Relaxed structures from a DFT study of the aqueous equilibrium [Au(H2O)2]⁺ + C6H4N3⁻ ⇌ [Au(C6H4N3)(H2O)] + H2O; ligand, in any protonation state: benzotriazole

They can include metastable forms and fragments. Learned potentials proposed many of the starting structures.

A dissolved species (1 Au, 6 C, 6 H, 3 N and 1 O atoms, singlet), relaxed in B3LYP-D4 in a continuum of water:
17
pbc="F F F"
Au 0.129 3.029 -0.916
C 0.89 -1.001 0.09
C 0.464 -2.257 0.55
C -0.881 -2.358 0.874
C -1.775 -1.258 0.746
C -1.352 -0.02 0.291
C 0.01 0.092 -0.037
N 0.764 1.146 -0.506
N 2.004 0.774 -0.668
N 2.093 -0.498 -0.317
H 1.153 -3.096 0.646
H -1.27 -3.311 1.239
H -2.824 -1.402 1.013
H -2.029 0.829 0.189
O -0.569 4.867 -1.312
H 0.193 5.433 -1.508
H 2.997 -0.97 -0.374

A dissolved species (1 Au, 6 C, 6 H, 3 N and 1 O atoms, singlet), relaxed in B3LYP-D4 in a continuum of water:
17
pbc="F F F"
Au -0.001 3.025 -0.999
C 0.98 -0.942 0.067
C 0.623 -2.217 0.534
C -0.718 -2.395 0.837
C -1.674 -1.353 0.683
C -1.319 -0.096 0.221
C 0.04 0.094 -0.088
N 0.736 1.186 -0.561
N 1.999 0.886 -0.698
N 2.158 -0.373 -0.329
H 1.36 -3.012 0.651
H -1.056 -3.366 1.205
H -2.716 -1.555 0.938
H -2.043 0.71 0.099
O -0.745 4.822 -1.492
H -0.713 5.378 -0.699
H 3.088 -0.792 -0.368

A dissolved species (1 Au, 6 C, 6 H, 3 N and 1 O atoms, singlet), relaxed in B3LYP-D4 in a continuum of water:
17
pbc="F F F"
Au -1.315 1.691 -2.34
C 0.775 -1.101 0.041
C 1.167 -1.605 1.292
C 0.676 -0.927 2.397
C -0.172 0.209 2.273
C -0.557 0.704 1.038
C -0.064 0.023 -0.089
N -0.234 0.229 -1.441
N 0.427 -0.67 -2.117
N 1.031 -1.466 -1.25
H 1.817 -2.476 1.38
H 0.947 -1.272 3.397
H -0.526 0.7 3.182
H -1.207 1.574 0.932
O -2.433 3.131 -3.176
H -1.933 3.494 -3.923
H 1.602 -2.238 -1.595

A dissolved species (1 Au, 6 C, 6 H, 3 N and 1 O atoms, singlet), relaxed in B3LYP-D4 in a continuum of water:
17
pbc="F F F"
Au -1.715 0.821 -2.098
C 1.652 0.578 0.358
C 2.344 0.032 1.459
C 1.688 -0.938 2.201
C 0.373 -1.369 1.868
C -0.319 -0.842 0.788
C 0.346 0.144 0.035
N -0.007 0.873 -1.066
N 1.013 1.691 -1.388
N 2.01 1.535 -0.557
H 3.353 0.365 1.711
H 2.187 -1.388 3.063
H -0.101 -2.137 2.485
H -1.328 -1.169 0.531
O -3.491 0.781 -3.205
H -3.75 -0.12 -3.469
H -4.252 1.143 -2.717

A dissolved species with 12 outer waters (1 Au, 6 C, 30 H, 3 N and 13 O atoms, singlet), relaxed in B3LYP-D4 in a continuum of water:
53
pbc="F F F"
Au -1.143 -0.315 1.356
C 2.49 -0.615 3.427
C 3.303 -1.167 4.439
C 2.732 -2.144 5.238
C 1.387 -2.573 5.051
C 0.578 -2.038 4.061
C 1.156 -1.045 3.247
N 0.677 -0.311 2.197
N 1.649 0.503 1.776
N 2.737 0.345 2.485
H 4.334 -0.836 4.579
H 3.323 -2.602 6.035
H 0.986 -3.347 5.71
H -0.454 -2.363 3.914
O -3.019 -0.257 0.498
H -3.168 -1.003 -0.155
H -3.068 0.596 -0.054
O 2.886 -0.199 -1.834
H 2.596 0.642 -1.394
H 3.61 -0.534 -1.284
O -0.445 1.245 -1.949
H 0.327 1.706 -1.55
H -0.248 0.295 -1.79
O -2.929 1.902 -0.938
H -3.517 1.802 -1.729
H -2.019 1.739 -1.287
O 0.475 -1.42 -1.583
H 1.405 -1.082 -1.653
H 0.333 -1.617 -0.644
O -4.391 1.471 -3.227
H -4.869 0.63 -3.035
H -3.58 1.204 -3.714
O 4.866 1.986 1.889
H 4.114 1.378 2.148
H 5.168 2.384 2.719
O -1.886 0.749 -4.236
H -1.27 1.095 -3.548
H -1.501 0.999 -5.09
O -3.51 -2.092 -1.354
H -3.565 -3.021 -1.082
H -2.818 -2.054 -2.077
O -1.661 -1.882 -3.275
H -0.842 -1.771 -2.743
H -1.785 -1.007 -3.707
O 1.824 1.985 -0.575
H 2.488 2.692 -0.389
H 1.693 1.516 0.291
O 3.829 3.756 0.085
H 4.231 3.177 0.784
H 3.517 4.543 0.558
O -5.682 -0.908 -2.578
H -4.969 -1.389 -2.094
H -6.374 -0.751 -1.917

A dissolved species with 12 outer waters (1 Au, 6 C, 30 H, 3 N and 13 O atoms, singlet), relaxed in B3LYP-D4 in a continuum of water:
53
pbc="F F F"
Au -1.518 1.197 0.264
C -0.986 -2.773 1.617
C -1.391 -3.915 2.33
C -2.606 -3.818 2.99
C -3.398 -2.636 2.95
C -3.001 -1.511 2.246
C -1.769 -1.6 1.574
N -1.076 -0.703 0.797
N 0.038 -1.252 0.387
N 0.11 -2.479 0.861
H -0.78 -4.817 2.358
H -2.972 -4.674 3.561
H -4.347 -2.623 3.491
H -3.6 -0.601 2.209
O -1.888 3.1 -0.274
H -1.303 3.277 -1.041
H 0.97 -3.05 0.612
O 2.176 -5.641 2.072
H 2.29 -4.952 1.379
H 2.237 -5.157 2.909
O 4.051 -1.511 0.019
H 3.412 -0.864 -0.371
H 4.288 -1.143 0.884
O -1.856 6.007 -2.482
H -2.188 6.302 -3.343
H -2.639 5.614 -2.021
O -3.829 4.738 -1.03
H -4.475 4.272 -1.581
H -3.194 4.032 -0.715
O -0.793 4.662 1.581
H -1.373 4.662 2.357
H -1.263 4.095 0.9
O 2.013 -1.463 -3.461
H 2.817 -1.271 -3.968
H 2.063 -0.874 -2.666
O 1.892 2.703 -0.974
H 1.149 3.114 -1.463
H 1.686 2.837 -0.018
O 1.918 -4.05 -2.561
H 2.599 -4.558 -3.028
H 1.984 -3.13 -2.927
O 1.351 2.968 1.737
H 0.582 3.594 1.764
H 0.969 2.108 1.97
O -0.234 3.809 -2.49
H -0.765 4.641 -2.577
H -0.457 3.276 -3.268
O 2.088 -0.006 -1.157
H 1.336 -0.367 -0.637
H 1.999 0.982 -1.125
O 2.386 -3.7 0.097
H 2.254 -3.891 -0.867
H 3.041 -2.958 0.128
